Relaxed crystal structures

MgVI4 (R-3m), relaxed in r2SCAN+rVV10:
{"group": "R-3m", "cell": {"a": 4.115, "c": 40.845}, "sites": [["Mg", "3a", 0, 0, 0], ["V", "3b", 0, 0, 0.5], ["I", "6c", 0, 0, 0.2054], ["I", "6c", 0, 0, 0.3745]]}

VI3 (R-3), relaxed in r2SCAN+rVV10:
{"group": "R-3", "cell": {"a": 6.998, "c": 19.751}, "sites": [["V", "6c", 0, 0, 0.3333], ["I", "18f", 0.3593, 0.0008, 0.0802]]}

VI3 (Fddd), relaxed in r2SCAN+rVV10:
{"group": "Fddd", "origin": 2, "cell": {"a": 8.108, "b": 11.377, "c": 24.183}, "sites": [["V", "16g", 0.125, 0.125, 0.7071], ["I", "16e", 0.8592, 0.125, 0.125], ["I", "32h", 0.6255, 0.3657, 0.0366]]}

MgVO3 (R-3), relaxed in r2SCAN+rVV10:
{"group": "R-3", "cell": {"a": 4.988, "c": 13.791}, "sites": [["Mg", "6c", 0, 0, 0.3555], ["V", "6c", 0, 0, 0.1493], ["O", "18f", 0.3173, 0.0228, 0.2461]]}

TiVI6 (Fdd2), relaxed in r2SCAN+rVV10:
{"group": "Fdd2", "cell": {"a": 8.109, "b": 11.434, "c": 24.083}, "sites": [["V", "8a", 0, 0, 0.0833], ["Ti", "8a", 0, 0, 0.9163], ["I", "16b", 0.2372, 0.0028, 0.9986], ["I", "16b", 0.0003, 0.2407, 0.9134], ["I", "16b", 0.0023, 0.2454, 0.0877]]}

MnVI6 (Fdd2), relaxed in r2SCAN+rVV10:
{"group": "Fdd2", "cell": {"a": 8.137, "b": 11.203, "c": 24.35}, "sites": [["V", "8a", 0, 0, 0.0833], ["Mn", "8a", 0, 0, 0.9197], ["I", "16b", 0.2369, 0.0018, 0.0049], ["I", "16b", -0.0053, 0.2424, 0.9151], ["I", "16b", 0.9939, 0.2425, 0.0915]]}

CrVI6 (Fdd2), relaxed in r2SCAN+rVV10:
{"group": "Fdd2", "cell": {"a": 8.082, "b": 11.435, "c": 23.852}, "sites": [["V", "8a", 0, 0, 0.0833], ["Cr", "8a", 0, 0, 0.913], ["I", "16b", 0.2315, -0.0031, -0.0036], ["I", "16b", -0.0008, 0.2399, 0.9087], ["I", "16b", 0.0041, 0.2432, 0.0852]]}

LiV2I6 (Fdd2), relaxed in r2SCAN+rVV10:
{"group": "Fdd2", "cell": {"a": 8.229, "b": 11.569, "c": 24.361}, "sites": [["Li", "8a", 0, 0, 0.252], ["V", "8a", 0, 0, 0.0942], ["V", "8a", 0, 0, 0.925], ["I", "16b", 0.2343, -0.0021, 1.0102], ["I", "16b", 0.0009, 0.2431, 0.9227], ["I", "16b", 0.0023, 0.2395, 0.0981]]}

MgV3O6 (R3), relaxed in r2SCAN+rVV10:
{"group": "R3", "cell": {"a": 4.965, "c": 13.762}, "sites": [["Mg", "3a", 0, 0, 0.356], ["V", "3a", 0, 0, 0.1521], ["V", "3a", 0, 0, 0.8505], ["V", "3a", 0, 0, 0.6516], ["O", "9b", 0.3124, -0.008, 0.2478], ["O", "9b", 0.6885, 0.9812, 0.7504]]}

Cr2V3I12 (C2/m), relaxed in r2SCAN+rVV10:
{"group": "C2/m", "cell": {"a": 13.987, "b": 8.193, "c": 12.015, "beta": 125.33}, "sites": [["V", "2b", 0, 0.5, 0], ["V", "4e", 0.25, 0.25, 0], ["Cr", "4i", 0.8355, 0, 0.3447], ["I", "4i", 0.91, 0, 0.1664], ["I", "8j", 0.172, 0.2616, 0.1703], ["I", "4i", 0.4131, 0, 0.1619], ["I", "4h", 0, 0.231, 0.5], ["I", "4i", 0.7515, 0, 0.4906]]}

MgV3O6 (P-1), relaxed in r2SCAN+D3:
{"group": "P-1", "cell": {"a": 4.981, "b": 5.394, "c": 8.541, "alpha": 104.84, "beta": 90.42, "gamma": 116.89}, "sites": [["Mg", "2i", 0.5227, 0.0656, 0.1759], ["V", "2i", 0.2196, 0.461, 0.0705], ["V", "2i", 0.7387, 0.4557, 0.5738], ["V", "2i", 0.031, 0.0511, 0.6752], ["O", "2i", 0.2072, 0.746, 0.2824], ["O", "2i", 0.6894, 0.7413, 0.1264], ["O", "2i", 0.2188, 0.7469, 0.9763], ["O", "2i", 0.7401, 0.74, 0.7787], ["O", "2i", 0.1848, 0.7544, 0.6173], ["O", "2i", 0.714, 0.7467, 0.4709]]}

MgV3O6 (P21), relaxed in r2SCAN+D3:
{"group": "P2_1", "cell": {"a": 7.359, "b": 4.975, "c": 5.388, "beta": 97}, "sites": [["Mg", "2a", 0.359, 0, 0.531], ["V", "2a", 0.151, 0.0092, 0.9335], ["V", "2a", 0.6521, 0.0071, 0.9575], ["V", "2a", 0.8546, 0.0013, 0.5648], ["O", "2a", 0.2445, 0.3172, 0.7445], ["O", "2a", 0.4059, 0.8507, 0.9141], ["O", "2a", 0.0902, 0.8368, 0.5925], ["O", "2a", 0.7568, 0.7019, 0.7663], ["O", "2a", 0.6108, 0.1377, 0.6089], ["O", "2a", 0.9109, 0.1719, 0.9109]]}

MgV2O4 (Fd-3m), relaxed in r2SCAN+rVV10:
{"group": "Fd-3m", "origin": 2, "cell": {"a": 8.352}, "sites": [["Mg", "8a", 0.125, 0.125, 0.125], ["V", "16d", 0.5, 0.5, 0.5], ["O", "32e", 0.2592, 0.2592, 0.2592]]}
